Relaxed crystal structures

CsSn2I5 (I4/mcm), relaxed in r2SCAN+rVV10:
{"group": "I4/mcm", "cell": {"a": 9.007, "c": 15.983}, "sites": [["Cs", "4a", 0, 0, 0.25], ["Sn", "8h", 0.1832, 0.6832, 0], ["I", "4c", 0, 0, 0], ["I", "16l", 0.1552, 0.6552, 0.3663]]}
